Relaxed structures: P21/m ZrTe3(001) on F-43m GaAs(110)

1 cell of ZrTe3(001) on 1 of GaAs(110), with [010] along [1-10]; the film is strained by +0.6% and −4.5% in the plane and +1.0% along its normal. The learned potential PET-MAD placed the film on the substrate, for up to three pairs of terminations. DFT then relaxed up to 6 Å on each side of the interface, with the rest of the substrate held and the rest of the film rigid, and the same atoms of each slab alone.

The interface (12 As, 12 Ga, 12 Te and 4 Zr atoms), relaxed in r2SCAN+rVV10:
40
Lattice="3.9949 0 0 0 5.6497 0 0 0 56" pbc="T T F"
As 3.987 1.229 6.948
Ga 1.99 2.421 7.617
Ga 3.994 0.015 9.101
As 1.995 4.246 9.201
As 3.994 1.387 11.167
Ga 1.997 2.811 11.199
Ga 0 0 13.181
As 1.998 4.237 13.181
As 0 1.412 15.178
Ga 1.998 2.825 15.178
Ga 0 0 17.175
As 1.998 4.237 17.175
As 0 1.412 19.173
Ga 1.998 2.825 19.173
Ga 0 0 21.171
As 1.998 4.237 21.171
As 0 1.412 23.168
Ga 1.998 2.825 23.168
Ga 0.001 5.632 25.148
As 1.998 4.218 25.171
As 0.001 1.413 27.145
Ga 1.999 2.826 27.198
Ga 0.002 5.303 28.802
As 1.999 4.032 29.317
Te 0.002 0.568 31.881
Te 0.002 3.301 32.3
Zr 2 1.826 33.822
Te 2 4.653 35.024
Te 0.002 1.811 36.02
Zr 0.002 4.644 37.227
Te 2.003 3.236 38.883
Te 1.995 0.354 38.961
Te 3.99 1.788 42.264
Te 0.006 4.544 42.366
Zr 1.999 3.132 44.012
Te 1.999 0.314 45.221
Te 0 3.129 46.223
Zr 0.004 0.308 47.442
Te 1.999 1.68 49.14
Te 2.004 4.542 49.086

The strained slab of P21/m ZrTe3(001) alone (12 Te and 4 Zr atoms), relaxed in r2SCAN+rVV10:
16
Lattice="3.9949 0 0 0 5.6497 0 0 0 30.24" pbc="T T F"
Te 0.004 0.416 6.513
Te 0.006 3.19 6.699
Zr 2.002 1.758 8.339
Te 2.002 4.586 9.539
Te 0.005 1.751 10.536
Zr 0.004 4.58 11.741
Te 2.005 3.172 13.397
Te 1.997 0.29 13.475
Te 3.992 1.724 16.778
Te 0.008 4.48 16.88
Zr 2.001 3.068 18.526
Te 2.001 0.25 19.736
Te 0.002 3.066 20.737
Zr 0.006 0.244 21.956
Te 2.006 4.478 23.6
Te 2.001 1.616 23.654
